Relaxed surfaces of NiCuBi2 (P-3m1)

Miller indices refer to the conventional cell with roughly a = 4.2 Å, c = 5.3 Å. A slab's termination, or an adsorbate's site, needn't be the most stable one. Unless it was free, the lattice is the bulk crystal's, which may come from another functional.

A (10-10) slab (8 Bi, 4 Cu and 4 Ni atoms), relaxed in r2SCAN:
16
Lattice="4.2411 0 0 0 5.2108 0 0 0 27.9273" pbc="T T F"
Bi 0 3.972 7.366
Cu 2.121 2.529 8.459
Ni 2.121 5.06 8.56
Bi 0 1.167 9.521
Bi 2.121 3.961 10.997
Cu 0 2.575 12.12
Ni 0 5.184 12.129
Bi 2.121 1.206 13.303
Bi 0 4.004 14.624
Ni 2.121 0.027 15.798
Cu 2.121 2.635 15.807
Bi 0 1.25 16.931
Bi 2.121 4.044 18.406
Ni 0 0.151 19.367
Cu 0 2.682 19.468
Bi 2.121 1.238 20.561

A (11-21) slab (28 Bi, 14 Cu and 14 Ni atoms), relaxed in r2SCAN:
56
Lattice="7.3458 0 0 0 11.2515 0 0 0 28.209" pbc="T T F"
Bi 2.322 7.317 7.688
Bi 5.862 1.985 7.913
Bi 1.158 11.131 8.366
Bi 4.881 5.379 8.495
Ni 3.638 0.775 8.553
Ni 7.301 6.486 8.594
Cu 3.353 9.589 9.107
Cu 7.217 4.001 9.199
Bi 5.787 8.42 9.474
Bi 2.425 2.774 9.622
Cu 1.081 8.611 9.628
Ni 7.309 1.626 10.156
Ni 3.487 7.231 10.208
Bi 4.9 0.466 10.72
Bi 1.194 5.976 10.741
Cu 3.741 4.812 11.013
Cu 0.038 10.45 10.967
Bi 6.057 3.505 11.691
Bi 2.475 9.206 11.845
Ni 7.291 8.055 11.979
Ni 3.611 2.402 12.104
Bi 1.197 1.291 12.501
Bi 4.879 6.921 12.514
Cu 3.654 0.03 13.237
Cu 7.293 5.622 13.183
Bi 6.146 9.903 13.636
Bi 2.484 4.298 13.685
Ni 7.315 3.213 14.044
Ni 3.704 8.808 14.165
Bi 1.189 7.723 14.524
Bi 4.873 2.117 14.573
Cu 0.019 0.739 14.972
Cu 3.726 6.398 15.026
Bi 6.139 5.099 15.695
Bi 2.476 10.729 15.708
Ni 0.062 9.618 16.105
Ni 3.728 3.965 16.23
Bi 1.198 2.814 16.364
Bi 4.961 8.516 16.518
Cu 3.635 1.571 17.242
Cu 7.277 7.209 17.196
Bi 6.118 0.303 17.489
Bi 2.479 6.045 17.468
Ni 0.186 4.789 18.001
Ni 3.71 10.394 18.053
Cu 2.592 3.41 18.581
Bi 1.248 9.246 18.587
Bi 5.232 3.6 18.735
Cu 3.802 8.019 19.01
Cu 0.32 2.431 19.102
Ni 3.718 5.535 19.615
Bi 6.138 6.641 19.714
Ni 0.035 11.245 19.656
Bi 2.515 0.889 19.843
Bi 5.157 10.035 20.296
Bi 1.351 4.703 20.521

A (01-11) slab (20 Bi, 10 Cu and 10 Ni atoms), relaxed in r2SCAN:
40
Lattice="6.7186 0 0 2.6772 8.0486 0 0 0 29.4704" pbc="T T F"
Cu 4.873 7.311 8.083
Bi 7.358 6.533 8.34
Bi 5.926 2.494 8.429
Ni 0.043 -0.001 8.933
Bi 2.295 1.67 9.013
Ni 7.987 4.065 9.015
Bi 3.576 5.289 9.012
Cu 4.686 0.683 10.173
Cu 5.98 4.715 10.217
Bi 3.151 7.893 11.471
Bi 1.756 3.882 11.588
Ni 2.673 1.354 11.724
Ni 4.004 5.362 11.727
Bi 6.306 6.856 11.949
Bi 4.954 2.807 11.991
Cu 7.359 1.995 13.282
Cu 8.719 6.061 13.288
Bi 3.103 1.201 14.421
Bi 4.451 5.23 14.416
Ni 6.695 6.72 14.713
Ni 5.352 2.681 14.757
Bi 6.267 0.152 15.05
Bi 7.597 4.172 15.054
Cu 3.328 3.34 16.183
Cu 4.689 7.406 16.189
Bi 5.741 2.545 17.522
Bi 7.093 6.594 17.48
Ni 8.043 4.04 17.743
Ni 9.375 8.047 17.746
Bi 3.573 5.519 17.883
Bi 2.178 1.508 17.999
Cu 4.684 0.67 19.297
Cu 6.067 4.687 19.253
Ni 2.608 1.354 20.538
Bi 1.753 4.113 20.459
Ni 4.061 5.336 20.455
Bi 3.034 7.731 20.457
Bi 6.122 6.907 21.042
Bi 4.69 2.868 21.13
Cu 7.174 2.091 21.387

A (10-13) slab (28 Bi, 14 Cu and 14 Ni atoms), relaxed in r2SCAN:
56
Lattice="8.4822 0 0 2.1206 12.1887 0 0 0 25.5247" pbc="T T F"
Bi 2.126 11.387 7.318
Bi 6.362 11.393 7.359
Cu 2.119 6.89 8.298
Cu 6.358 6.871 8.354
Bi 2.269 1.576 8.567
Bi 6.208 1.578 8.603
Bi 4.238 8.47 8.616
Bi 8.482 8.467 8.618
Ni 4.211 11.099 8.979
Ni 8.514 11.097 8.975
Ni 8.487 0.637 9.544
Cu 4.226 3.115 9.818
Cu 8.498 3.113 9.756
Bi 2.12 4.93 10.121
Bi 6.373 4.91 10.148
Ni 2.121 7.736 10.516
Ni 6.369 7.846 10.51
Bi 2.12 10.387 10.539
Bi 6.358 10.542 10.509
Cu 6.392 0.138 11.168
Cu 2.088 0.166 11.168
Ni 4.252 4.492 11.887
Ni 8.487 4.473 11.875
Bi 4.254 7.144 11.941
Bi 8.474 7.13 11.945
Bi 4.249 1.645 12.033
Bi 8.467 1.696 12.081
Cu 2.121 8.89 12.762
Cu 6.362 8.89 12.762
Bi 2.136 3.895 13.443
Bi 6.353 3.945 13.492
Ni 2.115 1.118 13.649
Ni 6.351 1.098 13.638
Bi 4.249 10.649 13.579
Bi 8.469 10.635 13.584
Cu 8.515 5.424 14.357
Cu 4.21 5.452 14.357
Bi 6.365 7.237 15.016
Bi 2.121 7.392 14.986
Ni 6.354 9.933 15.015
Ni 2.12 10.043 15.008
Bi 4.229 0.68 15.377
Bi 8.483 0.66 15.404
Cu 6.376 2.475 15.707
Cu 2.104 2.477 15.769
Ni 2.116 4.953 15.98
Ni 4.21 6.682 16.55
Ni 8.512 6.68 16.546
Bi 4.395 4.012 16.921
Bi 4.241 9.312 16.906
Bi 8.485 9.309 16.909
Bi 8.334 4.014 16.958
Cu 2.122 10.889 17.226
Cu 6.365 10.908 17.171
Bi 2.115 6.392 18.207
Bi 6.362 6.386 18.166

A (10-11) slab (20 Bi, 10 Cu and 10 Ni atoms), relaxed in r2SCAN:
40
Lattice="6.7186 0 0 -2.6772 8.0486 0 0 0 29.4704" pbc="T T F"
Ni 3.899 7.973 7.891
Bi 2.919 3.204 8.538
Bi 1.551 7.22 8.519
Bi -0.498 2.218 8.838
Bi -1.792 5.897 8.822
Cu 1.925 0.638 8.932
Cu 0.628 4.669 8.974
Ni 3.983 1.355 10.231
Ni 2.685 5.325 10.265
Bi 1.737 0.584 11.627
Cu -0.649 2.02 11.625
Cu -1.967 6.039 11.621
Bi 0.434 4.602 11.679
Bi 2.288 7.468 11.835
Bi 3.612 3.424 11.903
Ni 1.371 2.681 13.302
Ni 0.037 6.722 13.283
Bi 5.798 1.934 14.494
Bi 4.461 5.952 14.473
Cu 2.056 7.39 14.698
Cu 3.376 3.356 14.773
Bi 2.311 0.764 14.976
Bi 0.97 4.794 14.997
Ni 0.018 0.016 16.168
Ni -1.325 4.024 16.188
Bi 3.144 3.277 17.635
Bi 1.819 7.322 17.567
Cu 2.039 0.677 17.846
Bi -0.347 2.113 17.843
Cu 0.68 4.706 17.849
Bi -1.722 6.143 17.792
Ni 4.125 1.342 19.24
Ni 2.747 5.421 19.205
Cu -0.535 2.059 20.539
Cu -1.915 6.076 20.496
Bi 1.888 0.479 20.633
Bi 0.504 4.848 20.649
Bi 2.512 7.542 20.932
Bi 3.88 3.526 20.951
Ni 1.532 2.773 21.579

A (01-12) slab (14 Bi, 7 Cu and 7 Ni atoms), relaxed in r2SCAN:
28
Lattice="4.2411 0 0 0 9.0063 0 0 0 27.7486" pbc="T T F"
Bi 2.121 1.796 7.197
Ni 0 0.129 7.685
Bi 2.121 7.435 7.661
Cu 2.121 4.602 7.76
Bi 0 4.739 9.365
Cu 0 7.505 9.568
Ni 2.121 2.986 9.681
Bi 0 1.4 9.91
Bi 2.121 7.689 11.371
Cu 2.121 1.494 11.811
Ni 0 6.026 11.751
Bi 2.121 4.321 12.03
Bi 0 1.663 13.622
Cu 0 4.484 13.874
Ni 2.121 8.987 13.874
Bi 0 7.305 14.127
Bi 2.121 4.647 15.718
Cu 2.121 7.474 15.938
Ni 0 2.942 15.998
Bi 2.121 1.279 16.377
Bi 0 7.568 17.838
Ni 2.121 5.982 18.068
Cu 0 1.463 18.181
Bi 0 4.229 18.383
Cu 2.121 4.366 19.989
Bi 2.121 1.533 20.088
Ni 0 8.84 20.064
Bi 2.121 7.172 20.552

A (11-20) slab (14 Bi, 7 Cu and 7 Ni atoms), relaxed in r2SCAN:
28
Lattice="5.2108 0 0 0 7.3458 0 0 0 27.1833" pbc="T T F"
Bi 4.081 2.343 7.224
Bi 1.13 5.003 7.224
Ni 0 0 7.533
Cu 2.605 0 7.459
Cu 2.605 3.673 9.181
Bi 1.219 1.318 9.387
Ni 0 3.673 9.369
Bi 3.991 6.028 9.387
Ni 0 0 11.467
Cu 2.605 0 11.477
Bi 3.997 2.465 11.472
Bi 1.214 4.881 11.472
Bi 1.184 1.228 13.592
Ni 0 3.673 13.592
Cu 2.605 3.673 13.592
Bi 4.026 6.117 13.592
Ni 0 0 15.716
Cu 2.605 0 15.706
Bi 3.997 2.465 15.711
Bi 1.214 4.881 15.711
Bi 1.219 1.318 17.796
Ni 0 3.673 17.815
Bi 3.991 6.028 17.796
Cu 2.605 3.673 18.003
Ni 0 0 19.65
Cu 2.605 0 19.725
Bi 4.081 2.343 19.96
Bi 1.13 5.003 19.96

A (02-21) slab (28 Bi, 14 Cu and 14 Ni atoms), relaxed in r2SCAN:
56
Lattice="8.4822 0 0 -2.1206 11.0499 0 0 0 26.5843" pbc="T T F"
Bi -0.033 9.526 7.492
Bi 4.274 9.524 7.495
Cu -0.003 2.349 8.132
Ni 2.12 10.729 8.396
Ni 6.362 10.948 8.355
Bi 2.324 1.437 8.778
Bi 6.156 1.437 8.79
Cu 2.111 8.365 8.906
Bi 0.001 4.835 8.964
Cu 6.367 8.51 8.975
Bi 4.241 4.737 9.061
Ni 2.11 6.074 9.946
Ni 6.373 6.095 9.948
Bi 4.245 7.647 10.429
Bi -0.004 7.703 10.488
Cu 2.115 3.663 10.624
Cu 6.369 3.665 10.606
Bi 6.365 10.78 10.921
Bi 2.119 10.694 11.01
Ni 2.133 1.222 11.555
Ni 6.352 1.211 11.571
Bi -0.006 2.774 12.234
Bi 4.247 2.761 12.25
Cu -0.02 9.799 12.484
Cu 4.261 9.792 12.473
Bi 2.118 5.841 12.59
Bi 6.365 5.842 12.59
Ni -0.001 7.358 13.303
Ni 4.242 7.354 13.281
Bi 2.123 8.871 13.994
Bi 6.359 8.871 13.994
Cu -0.02 4.92 14.111
Cu 4.261 4.913 14.101
Bi 2.115 0.902 14.335
Bi 6.367 0.889 14.35
Ni 4.229 2.441 15.029
Ni 0.01 2.451 15.014
Bi 2.123 4.019 15.574
Bi 6.358 3.932 15.664
Cu 4.247 0 15.96
Cu 6.354 11.048 15.978
Bi 4.246 7.01 16.096
Bi -0.004 7.065 16.155
Ni 2.131 8.638 16.638
Ni 6.35 8.617 16.636
Bi 0 9.975 17.523
Cu 6.356 6.203 17.609
Bi 4.24 9.878 17.62
Cu 2.13 6.348 17.678
Bi 0.205 2.226 17.794
Bi 4.038 2.226 17.807
Ni 6.362 3.765 18.23
Ni 2.121 3.983 18.188
Cu 6.364 1.314 18.453
Bi -0.033 5.188 19.089
Bi 4.275 5.186 19.092

A (02-21) slab (28 Bi, 14 Cu and 14 Ni atoms), relaxed in r2SCAN with the first 18 atoms held:
56
Lattice="8.4822 0 0 -2.1206 11.0499 0 0 0 26.6939" pbc="T T F"
Ni 0 7.356 11.67
Ni 4.241 7.356 11.67
Bi 2.121 8.894 12.426
Bi 6.362 8.894 12.426
Cu 0 4.899 12.536
Cu 4.241 4.899 12.536
Bi 2.121 0.904 12.646
Bi 6.362 0.904 12.646
Ni 0 2.442 13.402
Ni 4.241 2.442 13.402
Bi 2.121 3.979 14.158
Bi 6.362 3.979 14.158
Cu 2.121 11.034 14.268
Cu 6.362 11.034 14.268
Bi 0 7.04 14.378
Bi 4.241 7.04 14.378
Ni 2.121 8.577 15.134
Ni 6.362 8.577 15.134
Bi 2.277 1.425 7.416
Bi 4.287 4.638 7.529
Bi -0.084 4.639 7.565
Ni 2.118 5.906 8.438
Ni 6.35 6.103 8.522
Bi 0.162 7.641 8.609
Bi 4.083 7.63 8.67
Bi 6.27 10.963 8.91
Cu 2.109 3.559 9.001
Cu 6.327 3.618 9.081
Bi 2.141 10.802 9.119
Cu 6.388 8.361 9.803
Ni 2.076 1.192 10.041
Ni 6.346 1.202 10.027
Bi 4.225 2.729 10.623
Bi -0.024 2.759 10.612
Cu -0.038 9.765 10.61
Cu 4.29 9.76 10.747
Bi 2.117 5.854 10.997
Bi 6.362 5.772 11.056
Bi 0.009 10.104 15.784
Bi 4.23 10.168 15.754
Cu 6.327 6.14 16.124
Bi -0.01 2.194 16.178
Bi 4.224 2.092 16.292
Cu 2.107 6.301 16.392
Ni 6.338 3.688 16.772
Ni 2.119 3.758 16.755
Cu 4.263 7.531 17.021
Cu 6.426 1.223 17.667
Cu 2.024 1.382 17.707
Bi -0.022 5.054 17.657
Bi 4.237 4.92 17.84
Bi 6.633 8.228 18.038
Bi 2.064 8.606 18.074
Ni 4.492 9.796 18.24
Ni -0.069 10.086 18.316
Bi -0.024 0.357 19.219

A (11-22) slab (28 Bi, 14 Cu and 14 Ni atoms), relaxed in r2SCAN with the first 24 atoms held:
56
Lattice="7.3458 0 0 0 13.4372 0 0 0 26.7292" pbc="T T F"
Cu 0 3.334 11.276
Ni 3.673 6.693 11.276
Cu 0 10.052 11.276
Ni 3.673 13.412 11.276
Bi 1.224 5.763 12.032
Bi 1.224 12.482 12.032
Bi 2.449 2.243 12.164
Bi 2.449 8.961 12.164
Ni 0 1.313 12.921
Cu 3.673 4.672 12.921
Ni 0 8.032 12.921
Cu 3.673 11.391 12.921
Bi 4.897 0.384 13.677
Bi 4.897 7.102 13.677
Bi 6.122 3.581 13.809
Bi 6.122 10.3 13.809
Ni 3.673 2.652 14.565
Cu 0 6.011 14.565
Ni 3.673 9.37 14.565
Cu 0 12.73 14.565
Bi 1.224 1.722 15.322
Bi 1.224 8.441 15.322
Bi 2.449 4.92 15.453
Bi 2.449 11.638 15.453
Bi 6.005 11.849 7.411
Cu 0 0.643 8.209
Ni 3.703 10.897 8.306
Bi 1.205 9.977 8.63
Bi 1.143 3.114 8.776
Bi 2.504 13.135 8.819
Bi 2.317 6.471 8.958
Cu 3.538 2.121 9.732
Cu 3.613 8.788 9.7
Ni 0.045 5.342 9.781
Ni 0.032 12.13 9.753
Bi 4.843 4.517 10.196
Bi 6.162 7.639 10.42
Bi 6.049 1.023 10.498
Bi 4.973 11.181 10.466
Ni 0.068 4.062 16.228
Cu 3.723 7.313 16.18
Ni 7.333 10.83 16.225
Cu 3.77 0.695 16.255
Bi 4.739 9.729 17.106
Cu 3.007 2.815 17.157
Bi 6.245 6.302 17.243
Ni 1.136 13.09 17.243
Bi 5.963 12.883 17.347
Ni 3.923 5.156 17.519
Cu 7.236 8.78 17.595
Ni 3.527 12.018 17.731
Bi 5.502 3.085 17.85
Cu 0.655 2.111 17.933
Bi 1.516 4.617 18.603
Bi 1.35 10.837 18.621
Bi 2.724 0.774 19.003
